Relaxed surfaces of MoCrO3 (P2/c)

Miller indices refer to the conventional cell with roughly a = 7.6 Å, b = 5.1 Å, c = 5.6 Å, beta = 97.0°. A slab's termination, or an adsorbate's site, needn't be the most stable one. Unless it was free, the lattice is the bulk crystal's, which may come from another functional.

A (10-1) slab (12 Cr, 12 Mo and 36 O atoms), relaxed in r2SCAN+U:
60
Lattice="5.1134 0 0 0 9.0187 0 0 0 28.3406" pbc="T T F"
Mo 1.281 8.388 7.766
Cr 3.829 3.603 7.959
O 0.377 6.727 8.092
O 3.09 5.232 8.174
O 3.159 8.348 8.213
O 0.364 0.93 8.408
O 0.462 3.557 8.4
O 2.863 2.16 8.469
Mo 1.286 5.254 9.258
Cr 3.83 0.736 9.413
Mo 3.846 6.781 9.457
Cr 1.258 2.187 9.644
O 2.011 3.764 10.604
O 4.745 5.277 10.59
O 2.052 6.792 10.594
O 2.259 0.715 10.697
O 4.657 2.006 10.706
O 4.639 8.383 10.661
Mo 3.839 3.707 11.622
Cr 1.267 8.275 11.646
Cr 3.833 0.65 12.034
Mo 1.287 5.308 11.971
O 0.458 0.498 13.005
O 3.116 2.228 12.979
O 0.362 3.754 12.986
O 3.103 5.247 12.999
O 0.467 6.937 13.003
O 2.815 8.232 13.007
Mo 1.277 2.177 13.975
Cr 3.841 6.786 13.982
Mo 3.836 3.774 14.363
Cr 1.271 8.183 14.356
O 2.01 0.704 15.339
O 4.655 5.453 15.333
O 2.297 6.738 15.331
O 4.646 8.033 15.335
O 4.751 2.197 15.352
O 1.997 3.722 15.359
Cr 1.279 5.301 16.304
Mo 3.825 0.643 16.367
Mo 1.273 2.244 16.716
Cr 3.846 6.694 16.692
O 0.456 3.945 17.632
O 2.854 5.236 17.641
O 0.367 0.674 17.748
O 3.102 2.187 17.734
O 0.474 6.587 17.677
O 3.061 8.177 17.744
Cr 3.855 3.763 18.694
Cr 1.283 5.215 18.925
Mo 1.267 8.188 18.881
Mo 3.826 0.696 19.081
O 4.651 2.394 19.938
O 2.25 3.791 19.869
O 4.749 5.021 19.93
O 1.954 6.622 20.125
O 2.022 0.719 20.164
O 4.735 8.242 20.246
Cr 1.284 2.348 20.378
Mo 3.832 6.581 20.574

A (100) slab (8 Cr, 8 Mo and 24 O atoms), relaxed in r2SCAN+U with the first 18 atoms held:
40
Lattice="5.1134 0 0 0 5.5939 0 0 0 28.3331" pbc="T T F"
O 4.651 2.411 11.281
O 0.463 5.208 11.281
Cr 1.273 1.489 11.682
Cr 3.841 4.286 11.682
O 2.823 0.315 12.367
O 2.29 3.112 12.367
Cr 3.841 1.938 13.053
Cr 1.273 4.735 13.053
O 0.463 1.015 13.453
O 4.651 3.812 13.453
O 3.113 1.942 14.88
O 2 4.739 14.88
Mo 1.283 1.082 15.387
Mo 3.83 3.879 15.387
O 0.35 2.751 16.162
O 4.763 5.548 16.162
Mo 3.83 1.622 16.937
Mo 1.283 4.419 16.937
O 3.105 2.731 7.335
O 2.008 5.528 7.335
Mo 1.378 1.819 7.852
Mo 3.735 4.615 7.852
O 4.773 0.695 8.534
O 0.341 3.492 8.534
Mo 3.843 2.354 9.319
Mo 1.27 5.151 9.319
O 1.983 1.507 9.84
O 3.131 4.303 9.84
O 2.011 0.757 17.452
O 3.102 3.554 17.452
O 4.665 1.692 18.851
O 0.448 4.489 18.851
Cr 1.302 0.771 19.319
Cr 3.812 3.568 19.319
O 2.291 2.391 20.023
O 2.823 5.188 20.023
Cr 3.96 1.227 20.567
Cr 1.154 4.024 20.567
O 0.441 0.246 20.998
O 4.673 3.043 20.998

A (011) slab (12 Cr, 12 Mo and 36 O atoms), relaxed in r2SCAN+U:
60
Lattice="7.5788 0 0 -0.5332 7.6054 0 0 0 24.5114" pbc="T T F"
O 4.775 7.383 7.186
O -0.176 6.091 7.345
O 3.991 2.463 7.46
O 1.295 3.59 7.548
Mo 3.467 0.529 7.728
Mo 7.138 0.41 7.755
Cr 3.102 4.111 7.922
Cr 7.062 4.306 7.946
O 2.678 5.989 8.316
O 5.12 4.548 8.427
O 1.537 0.916 8.498
O 6.744 2.379 8.523
Mo 4.587 6.448 9.104
Cr 4.907 2.717 9.21
Mo 0.822 6.459 9.154
Cr 1.082 2.68 9.26
O 4.347 0.831 9.568
O 6.463 7.221 9.649
O 2.98 3.357 9.698
O 0.235 4.482 9.719
O 0.591 2.16 11.141
O 5.425 3.283 11.117
O 4.021 5.819 11.057
O 1.406 7.068 11.071
Mo 3.799 0.222 11.514
Cr 7.291 3.926 11.546
Cr 3.514 3.961 11.53
Mo 0.012 0.206 11.56
O 1.653 4.282 12.218
O 6.817 5.717 12.19
O 5.714 0.679 12.321
O 3.3 2.115 12.293
Cr 1.439 2.436 12.981
Cr 5.24 2.471 12.966
Mo 1.154 6.175 12.998
Mo 4.941 6.19 12.951
O 7.107 3.113 13.394
O 4.362 4.237 13.371
O 3.013 6.934 13.44
O 0.932 0.577 13.454
O 4.718 1.914 14.792
O 1.973 3.039 14.813
O 0.606 5.565 14.944
O 5.536 6.781 14.863
Cr 0.046 3.679 15.302
Cr 3.871 3.716 15.252
Mo 3.598 7.543 15.357
Mo -0.167 7.554 15.407
O 5.788 4.017 15.989
O 3.416 5.481 16.014
O 7.412 1.848 16.084
O 2.275 0.407 16.196
Cr 5.47 2.09 16.565
Cr 1.851 2.285 16.589
Mo 1.486 5.867 16.784
Mo 5.394 5.986 16.756
O 3.658 2.806 16.964
O 0.962 3.933 17.051
O 5.129 0.305 17.167
O -0.355 6.619 17.325

A (010) slab (8 Cr, 8 Mo and 24 O atoms, net moment 4 μB), relaxed in r2SCAN+U:
40
Lattice="5.5939 0 0 -0.7223 7.5898 0 0 0 24.107" pbc="T T F"
O 3.646 7.559 7.194
O 1.677 4.839 7.505
O 0.307 2.643 7.614
Mo 0.079 0.809 8.131
Mo 1.942 6.725 8.11
Cr 2.266 3.043 8.176
Cr 0.003 4.421 8.416
O 2.148 1.135 8.85
O -0.052 6.38 8.882
O 3.849 3.825 9.267
O 5.063 1.287 10.012
O 0.941 3.875 9.972
O 2.652 6.376 9.997
Mo 3.04 0.802 10.712
Mo 4.635 6.836 10.74
Cr 4.947 3.146 10.831
Cr 2.629 4.515 10.774
O 3.055 2.725 11.555
O 4.484 4.924 11.604
O 1.408 0.033 11.738
O 4.205 0.033 12.369
O 1.687 4.924 12.503
O 0.258 2.725 12.552
Cr 2.15 3.146 13.276
Cr -0.168 4.515 13.333
Mo 0.243 0.802 13.395
Mo 1.838 6.836 13.367
O 2.267 1.287 14.095
O 3.738 3.875 14.135
O -0.144 6.376 14.11
O 1.052 3.825 14.84
O 2.745 6.38 15.225
O 4.945 1.135 15.257
Cr 2.8 4.421 15.691
Cr 5.063 3.043 15.931
Mo 2.876 0.809 15.976
Mo 4.739 6.725 15.997
O 3.104 2.643 16.493
O 4.474 4.839 16.602
O 0.849 7.559 16.913
